Relaxed point defects in Ca2CdAs2 (Cmc21)

Each is one defect in a periodic cell, named by the atoms that it adds and removes. Nearby atoms may have rearranged, and its site needn't be the most stable one. Unless it was free, the lattice is the bulk crystal's, which may come from another functional.

One Cd vacancy (As24Ca24Cd11), relaxed in r2SCAN:
59
Lattice="-6.4601 -8.2096 7.2078 -12.9203 0 14.4156 0 16.4192 -14.4156" pbc="T T T"
Ca -2.125 13.134 -10.408
As -6.46 9.298 -7.177
As -2.156 9.303 -7.084
Ca -4.379 11.509 -6.641
Ca -4.466 7.883 -5.502
As -8.558 11.115 -3.675
As -6.46 7.06 -3.458
Ca -4.335 4.925 -3.2
Ca -8.522 8.752 -2.016
Cd -10.732 6.603 -0.855
Cd -6.46 6.518 -0.828
As -8.634 5.215 -0.073
As -4.286 5.215 -0.073
As -4.304 1.093 0.123
As -10.754 9.253 0.088
As -10.784 13.531 0.063
Ca -6.46 3.301 0.536
Ca -12.92 11.498 0.475
Ca -6.46 -0.481 1.646
Ca -12.92 7.647 1.629
Ca -8.612 7.626 1.618
Ca -1.994 -0.327 1.706
Cd -8.634 1.649 2.84
Cd -4.286 1.649 2.84
Cd -15.082 9.783 2.782
Cd -10.758 9.783 2.782
As -10.823 2.906 3.533
As -12.92 11.109 3.513
As -6.46 2.95 3.603
As -8.632 -1.037 3.679
As -4.288 -1.037 3.679
As -15.075 7.136 3.74
As -10.765 7.136 3.74
Ca -6.46 -3.286 4.025
Ca -12.92 4.857 4.152
Ca -8.659 4.904 4.178
Ca -10.859 0.543 5.191
Ca -6.46 0.502 5.243
Ca -12.92 8.737 5.244
Ca -17.242 8.774 5.227
Cd -8.648 -1.607 6.353
Cd -15.098 6.64 6.488
As -6.46 -2.911 7.073
As -12.92 5.288 7.208
As -12.92 1.021 7.32
As -8.626 1.043 7.296
Ca -15.084 3.28 7.66
Ca -10.757 3.28 7.66
Ca -8.541 -4.911 7.775
Ca -10.768 -0.584 8.825
Cd -12.92 1.578 9.997
As -15.074 2.949 10.703
As -12.92 -1.102 10.893
Ca -10.722 -3.306 11.386
Ca -15.059 0.565 12.435
Cd -12.92 -1.56 13.621
Cd -17.203 -1.57 13.695
As -15.057 -2.889 14.478
As -17.226 -5.261 17.911
